Relaxed structures from a DFT study of RuO(Me-amd) adsorbed on Ru(0001)

They can include metastable forms and reference structures, such as a clean host or a free molecule. Learned potentials proposed many of the starting structures, and made any amorphous part.

A slab (C4H9N2ORu65), relaxed in rev-vdW-DF2 with the first 32 atoms held:
81
Lattice="10.8425 0 0 -5.4212 9.3898 0 0 0 25" pbc="T T F"
Ru 0 1.565 6
Ru 2.711 1.565 6
Ru 5.421 1.565 6
Ru 8.132 1.565 6
Ru -1.355 3.912 6
Ru 1.355 3.912 6
Ru 4.066 3.912 6
Ru 6.777 3.912 6
Ru -2.711 6.26 6
Ru 0 6.26 6
Ru 2.711 6.26 6
Ru 5.421 6.26 6
Ru -4.066 8.607 6
Ru -1.355 8.607 6
Ru 1.355 8.607 6
Ru 4.066 8.607 6
Ru 1.355 0.783 8.138
Ru 4.066 0.783 8.138
Ru 6.777 0.783 8.138
Ru 9.487 0.783 8.138
Ru 0 3.13 8.138
Ru 2.711 3.13 8.138
Ru 5.421 3.13 8.138
Ru 8.132 3.13 8.138
Ru -1.355 5.477 8.138
Ru 1.355 5.477 8.138
Ru 4.066 5.477 8.138
Ru 6.777 5.477 8.138
Ru -2.711 7.825 8.138
Ru 0 7.825 8.138
Ru 2.711 7.825 8.138
Ru 5.421 7.825 8.138
Ru -1.369 3.922 10.226
Ru -4.063 8.594 10.245
Ru 8.149 1.548 10.279
Ru 0.003 1.556 10.275
Ru 2.716 1.561 10.271
Ru 5.437 1.565 10.269
Ru 1.364 3.915 10.266
Ru 4.069 3.908 10.279
Ru 6.773 3.909 10.276
Ru 5.425 6.247 10.28
Ru -2.698 6.258 10.263
Ru 0.01 6.252 10.264
Ru 2.718 6.257 10.274
Ru -1.347 8.602 10.269
Ru 1.365 8.603 10.26
Ru 4.067 8.618 10.285
Ru 4.105 0.75 12.325
Ru 6.778 0.776 12.334
Ru 5.438 3.125 12.326
Ru 8.095 3.142 12.318
Ru -0.043 3.286 12.322
Ru -1.359 5.457 12.318
Ru 4.099 5.492 12.329
Ru 6.802 5.485 12.33
Ru -2.714 7.838 12.325
Ru -0.007 7.833 12.317
Ru 2.725 7.835 12.324
Ru 5.421 7.781 12.325
Ru 1.513 0.672 12.365
Ru 2.706 3.131 12.42
Ru 1.372 5.461 12.422
Ru 9.416 0.734 12.475
Ru 0.441 1.88 14.117
O 9.727 0.92 14.426
N 1.472 5.284 14.528
N 2.232 3.041 14.564
H 1.06 7.339 14.634
H 3.558 1.416 14.755
C 1.779 4.206 15.208
C 1.007 6.454 15.286
C 3.235 2.279 15.354
H 4.116 2.907 15.565
H -0.044 6.327 15.597
H 1.637 6.65 16.166
H 2.827 1.888 16.3
C 1.646 4.181 16.712
H 0.763 4.744 17.035
H 1.547 3.156 17.085
H 2.529 4.632 17.197

A slab (C4H9N2ORu65), relaxed in rev-vdW-DF2 with the first 32 atoms held:
81
Lattice="10.8425 0 0 -5.4212 9.3898 0 0 0 25" pbc="T T F"
Ru 0 1.565 6
Ru 2.711 1.565 6
Ru 5.421 1.565 6
Ru 8.132 1.565 6
Ru -1.355 3.912 6
Ru 1.355 3.912 6
Ru 4.066 3.912 6
Ru 6.777 3.912 6
Ru -2.711 6.26 6
Ru 0 6.26 6
Ru 2.711 6.26 6
Ru 5.421 6.26 6
Ru -4.066 8.607 6
Ru -1.355 8.607 6
Ru 1.355 8.607 6
Ru 4.066 8.607 6
Ru 1.355 0.783 8.138
Ru 4.066 0.783 8.138
Ru 6.777 0.783 8.138
Ru 9.487 0.783 8.138
Ru 0 3.13 8.138
Ru 2.711 3.13 8.138
Ru 5.421 3.13 8.138
Ru 8.132 3.13 8.138
Ru -1.355 5.477 8.138
Ru 1.355 5.477 8.138
Ru 4.066 5.477 8.138
Ru 6.777 5.477 8.138
Ru -2.711 7.825 8.138
Ru 0 7.825 8.138
Ru 2.711 7.825 8.138
Ru 5.421 7.825 8.138
Ru 2.722 1.58 10.244
Ru -4.062 8.586 10.233
Ru 0.002 1.57 10.291
Ru 5.425 1.567 10.269
Ru 8.143 1.561 10.271
Ru -1.346 3.894 10.273
Ru 1.358 3.907 10.275
Ru 4.059 3.908 10.287
Ru 6.78 3.91 10.275
Ru 5.426 6.248 10.275
Ru -2.706 6.26 10.263
Ru 0.008 6.268 10.254
Ru 2.723 6.272 10.258
Ru -1.354 8.608 10.261
Ru 1.361 8.611 10.256
Ru 4.062 8.628 10.288
Ru 1.498 0.683 12.324
Ru 4.091 0.764 12.324
Ru 6.764 0.781 12.328
Ru 5.445 3.119 12.33
Ru 8.097 3.144 12.329
Ru -1.393 5.497 12.305
Ru 1.321 5.521 12.335
Ru 4.095 5.492 12.315
Ru 6.787 5.484 12.327
Ru -2.718 7.832 12.319
Ru 2.692 7.819 12.324
Ru 5.411 7.776 12.321
Ru -0.004 7.854 12.315
Ru 9.384 0.725 12.45
Ru 0.008 3.315 12.501
Ru 2.742 3.143 12.557
N 0.826 4.522 14.082
Ru 0.395 1.508 14.162
O 9.659 0.556 14.394
C 2.107 3.998 14.475
N 2.139 2.609 14.605
H -0.978 5.387 14.767
H 2.835 5.919 15.113
H 3.215 0.928 15.246
C -0.008 5.048 15.173
H 4.155 2.44 15.315
H 4.006 4.605 15.339
C 2.941 4.862 15.395
C 3.159 2.001 15.476
H 0.475 5.91 15.661
H -0.205 4.256 15.919
H 2.612 4.738 16.444
H 2.87 2.13 16.534

A slab (C4H9N2ORu65), relaxed in rev-vdW-DF2 with the first 32 atoms held:
81
Lattice="10.8425 0 0 -5.4212 9.3898 0 0 0 25" pbc="T T F"
Ru 0 1.565 6
Ru 2.711 1.565 6
Ru 5.421 1.565 6
Ru 8.132 1.565 6
Ru -1.355 3.912 6
Ru 1.355 3.912 6
Ru 4.066 3.912 6
Ru 6.777 3.912 6
Ru -2.711 6.26 6
Ru 0 6.26 6
Ru 2.711 6.26 6
Ru 5.421 6.26 6
Ru -4.066 8.607 6
Ru -1.355 8.607 6
Ru 1.355 8.607 6
Ru 4.066 8.607 6
Ru 1.355 0.783 8.138
Ru 4.066 0.783 8.138
Ru 6.777 0.783 8.138
Ru 9.487 0.783 8.138
Ru 0 3.13 8.138
Ru 2.711 3.13 8.138
Ru 5.421 3.13 8.138
Ru 8.132 3.13 8.138
Ru -1.355 5.477 8.138
Ru 1.355 5.477 8.138
Ru 4.066 5.477 8.138
Ru 6.777 5.477 8.138
Ru -2.711 7.825 8.138
Ru 0 7.825 8.138
Ru 2.711 7.825 8.138
Ru 5.421 7.825 8.138
Ru 4.074 8.589 10.243
Ru 0.013 1.569 10.272
Ru 2.705 1.575 10.26
Ru 5.441 1.568 10.26
Ru 8.128 1.571 10.251
Ru -1.321 3.902 10.296
Ru 1.352 3.897 10.277
Ru 4.077 3.915 10.271
Ru 6.78 3.912 10.282
Ru 2.718 6.249 10.263
Ru -2.701 6.253 10.278
Ru 0.005 6.257 10.264
Ru 5.435 6.257 10.271
Ru -4.054 8.61 10.279
Ru -1.352 8.588 10.258
Ru 1.358 8.607 10.258
Ru 9.361 0.695 12.316
Ru 4.109 0.806 12.294
Ru 6.814 0.783 12.317
Ru 5.427 3.134 12.323
Ru 2.745 3.178 12.325
Ru 8.096 3.16 12.336
Ru -1.345 5.507 12.334
Ru 1.364 5.484 12.33
Ru 4.067 5.459 12.322
Ru 6.785 5.47 12.328
Ru 0.032 7.801 12.316
Ru 2.665 7.821 12.308
Ru 1.516 0.73 12.425
Ru -2.733 7.822 12.402
Ru 5.397 7.841 12.393
Ru -0.005 3.205 12.484
N -3.178 9.066 14.142
H 4.326 0.306 14.188
Ru -0.135 1.246 14.26
O -0.476 3.066 14.397
N 5.359 8.457 14.448
C 3.403 0.258 14.836
H 3.473 7.599 14.758
C -4.344 9.048 14.989
H 3.201 1.266 15.232
C 4.393 7.792 15.332
H -1.669 8.979 15.642
H 4.795 6.821 15.668
H 4.118 8.402 16.207
C -4.127 9.005 16.488
H 1.948 0.424 16.831
H -3.665 8.042 16.773
H -5.071 9.097 17.033

A slab (C4H9N2ORu65), relaxed in rev-vdW-DF2 with the first 32 atoms held:
81
Lattice="10.8425 0 0 -5.4212 9.3898 0 0 0 25" pbc="T T F"
Ru 0 1.565 6
Ru 2.711 1.565 6
Ru 5.421 1.565 6
Ru 8.132 1.565 6
Ru -1.355 3.912 6
Ru 1.355 3.912 6
Ru 4.066 3.912 6
Ru 6.777 3.912 6
Ru -2.711 6.26 6
Ru 0 6.26 6
Ru 2.711 6.26 6
Ru 5.421 6.26 6
Ru -4.066 8.607 6
Ru -1.355 8.607 6
Ru 1.355 8.607 6
Ru 4.066 8.607 6
Ru 1.355 0.783 8.138
Ru 4.066 0.783 8.138
Ru 6.777 0.783 8.138
Ru 9.487 0.783 8.138
Ru 0 3.13 8.138
Ru 2.711 3.13 8.138
Ru 5.421 3.13 8.138
Ru 8.132 3.13 8.138
Ru -1.355 5.477 8.138
Ru 1.355 5.477 8.138
Ru 4.066 5.477 8.138
Ru 6.777 5.477 8.138
Ru -2.711 7.825 8.138
Ru 0 7.825 8.138
Ru 2.711 7.825 8.138
Ru 5.421 7.825 8.138
Ru 1.365 8.61 10.25
Ru 0.006 1.565 10.268
Ru 2.722 1.556 10.282
Ru 5.421 1.557 10.277
Ru 8.142 1.565 10.275
Ru -1.347 3.907 10.274
Ru 1.364 3.903 10.265
Ru 4.069 3.907 10.27
Ru 6.782 3.904 10.267
Ru -2.705 6.259 10.269
Ru 0.002 6.265 10.271
Ru 2.714 6.261 10.264
Ru 5.43 6.261 10.271
Ru -4.071 8.611 10.258
Ru -1.35 8.596 10.269
Ru 4.077 8.598 10.265
Ru 6.811 0.793 12.32
Ru 9.466 0.773 12.319
Ru 5.426 3.145 12.322
Ru 8.134 3.131 12.326
Ru 0 3.158 12.315
Ru 2.727 3.163 12.324
Ru 1.36 5.47 12.333
Ru 4.068 5.481 12.327
Ru 6.767 5.459 12.335
Ru 2.7 7.829 12.333
Ru 5.432 7.8 12.329
Ru 1.359 0.808 12.394
Ru 4.051 0.826 12.405
Ru -1.351 5.463 12.351
Ru -2.813 7.75 12.378
Ru 0.114 7.776 12.378
Ru -1.352 8.011 14.29
N 3.866 0.658 14.55
N 1.508 0.873 14.498
H -0.549 1.295 14.581
H 5.903 1.161 14.759
C 2.607 0.723 15.194
C 0.244 0.914 15.245
C 4.966 1.302 15.314
H 4.77 2.386 15.397
O -1.306 6.919 15.605
H 5.376 9.293 15.578
H 0.3 1.593 16.11
H 5.095 0.87 16.317
C 2.585 0.619 16.698
H 1.683 0.102 17.04
H 3.447 0.05 17.064
H 2.604 1.617 17.166
